Relaxed crystal structures

Sr4SnN4 (P-1), relaxed in r2SCAN:
{"group": "P-1", "cell": {"a": 6.413, "b": 6.499, "c": 9.521, "alpha": 71.56, "beta": 79.43, "gamma": 67.96}, "sites": [["Sr", "2i", 0.225, 0.4287, 0.327], ["Sr", "2i", 0.2293, 0.9573, 0.1092], ["Sr", "2i", 0.2614, 0.7726, 0.5215], ["Sr", "2i", 0.273, 0.5091, 0.932], ["Sn", "2i", 0.2843, 0.1512, 0.7439], ["N", "2i", 0.0212, 0.2983, 0.8927], ["N", "2i", 0.1005, 0.1709, 0.5759], ["N", "2i", 0.4844, 0.3678, 0.6936], ["N", "2i", 0.4924, 0.8213, 0.8638]]}

Sr3B2N4 (P212121), relaxed in r2SCAN:
{"group": "P2_12_12_1", "cell": {"a": 3.972, "b": 10.709, "c": 13.784}, "sites": [["Sr", "4a", 0.0979, 0.1891, 0.3866], ["Sr", "4a", 0.1464, 0.4545, 0.8282], ["Sr", "4a", 0.2187, 0.344, 0.0926], ["B", "4a", 0.0906, 0.0001, 0.0207], ["B", "4a", 0.239, 0.1364, 0.7602], ["N", "4a", 0.0804, 0.3953, 0.4952], ["N", "4a", 0.0926, 0.2462, 0.7425], ["N", "4a", 0.1376, 0.9755, 0.2844], ["N", "4a", 0.2074, 0.1165, 0.0372]]}

Sr2SnSiN4 (I-4), relaxed in r2SCAN:
{"group": "I-4", "cell": {"a": 5.692, "c": 7.407}, "sites": [["Si", "2a", 0, 0, 0], ["Sn", "2c", 0, 0.5, 0.25], ["Sr", "2b", 0, 0, 0.5], ["Sr", "2d", 0, 0.5, 0.75], ["N", "8g", 0.1555, 0.2229, 0.1153]]}

Sr2SnSiN4 (P21), relaxed in r2SCAN:
{"group": "P2_1", "cell": {"a": 5.652, "b": 7.435, "c": 5.672, "beta": 89.61}, "sites": [["Sr", "2a", 0.2099, 0, 0.2495], ["Sr", "2a", 0.288, 0.7487, 0.7434], ["Sn", "2a", 0.2466, 0.4992, 0.228], ["Si", "2a", 0.2475, 0.2483, 0.7325], ["N", "2a", 0.0071, 0.1689, 0.9062], ["N", "2a", 0.0966, 0.3364, 0.4832], ["N", "2a", 0.3992, 0.3921, 0.9253], ["N", "2a", 0.4526, 0.0974, 0.609]]}

Sr4SnSi3N8 (P1), relaxed in r2SCAN:
{"group": "P1", "cell": {"a": 6.005, "b": 7.904, "c": 5.536, "alpha": 91.43, "beta": 113.77, "gamma": 93.48}, "sites": [["Sr", "1a", 0.3384, 0.5706, 0.1759], ["Sr", "1a", 0.6862, 0.0065, 0.3488], ["Sr", "1a", 0.6388, 0.377, 0.8094], ["Sr", "1a", 0.3113, 0.8646, 0.6658], ["Sn", "1a", 0.0914, 0.1186, 0.1008], ["Si", "1a", 0.8888, 0.588, 0.4039], ["Si", "1a", 0.8853, 0.8042, 0.9141], ["Si", "1a", 0.0613, 0.3336, 0.5844], ["N", "1a", 0.1969, 0.5345, 0.5596], ["N", "1a", 0.7427, -0.0026, 0.8959], ["N", "1a", 0.7556, 0.3771, 0.384], ["N", "1a", 0.2106, 0.8762, 0.0821], ["N", "1a", 0.1623, 0.154, 0.4921], ["N", "1a", 0.7986, 0.6602, 0.0922], ["N", "1a", 0.8094, 0.7306, 0.5922], ["N", "1a", 0.1051, 0.3245, 0.9096]]}

Sr2TiSnN4 (I-4), relaxed in r2SCAN:
{"group": "I-4", "cell": {"a": 5.751, "c": 7.941}, "sites": [["Ti", "2a", 0, 0, 0], ["Sn", "2c", 0, 0.5, 0.25], ["Sr", "2b", 0, 0, 0.5], ["Sr", "2d", 0, 0.5, 0.75], ["N", "8g", 0.1695, 0.238, 0.1204]]}

Sr2SnSiN4 (P21), relaxed in HSEsol:
{"group": "P2_1", "cell": {"a": 5.597, "b": 7.358, "c": 5.618, "beta": 89.66}, "sites": [["Sr", "2a", 0.2084, 0, 0.2502], ["Sr", "2a", 0.29, 0.7489, 0.7442], ["Sn", "2a", 0.2458, 0.4994, 0.2271], ["Si", "2a", 0.2479, 0.2486, 0.7318], ["N", "2a", 0.006, 0.1704, 0.9071], ["N", "2a", 0.0957, 0.3354, 0.4803], ["N", "2a", 0.4001, 0.3937, 0.925], ["N", "2a", 0.4539, 0.0966, 0.6085]]}

Sr3B2N4 (Cmmm), relaxed in r2SCAN:
{"group": "Cmmm", "cell": {"a": 7.634, "b": 10.874, "c": 10.764}, "sites": [["Sr", "2a", 0, 0, 0], ["Sr", "8o", 0.266, 0, 0.271], ["Sr", "4e", 0.25, 0.25, 0], ["Sr", "4f", 0.25, 0.25, 0.5], ["B", "2b", 0.5, 0, 0], ["B", "2d", 0, 0, 0.5], ["B", "8n", 0, 0.2485, 0.2489], ["N", "4g", 0.325, 0, 0], ["N", "4h", 0.1752, 0, 0.5], ["N", "8n", 0, 0.1622, 0.16], ["N", "8n", 0, 0.3344, 0.3373]]}

Sr3B2N4 (Fd-3m), relaxed in r2SCAN:
{"group": "Fd-3m", "origin": 1, "cell": {"a": 15.294}, "sites": [["Sr", "8a", 0, 0, 0], ["Sr", "16c", 0.125, 0.125, 0.125], ["Sr", "16d", 0.625, 0.625, 0.625], ["Sr", "32e", 0.8649, 0.8649, 0.8649], ["B", "48f", 0.2488, 0, 0], ["N", "48f", 0.1613, 0, 0], ["N", "48f", 0.3361, 0, 0]]}

Sr3B2N4 (I4/mmm), relaxed in r2SCAN:
{"group": "I4/mmm", "cell": {"a": 3.705, "c": 21.375}, "sites": [["Sr", "2a", 0, 0, 0], ["Sr", "4e", 0, 0, 0.1876], ["B", "4e", 0, 0, 0.3711], ["N", "4e", 0, 0, 0.4328], ["N", "4e", 0, 0, 0.3073]]}
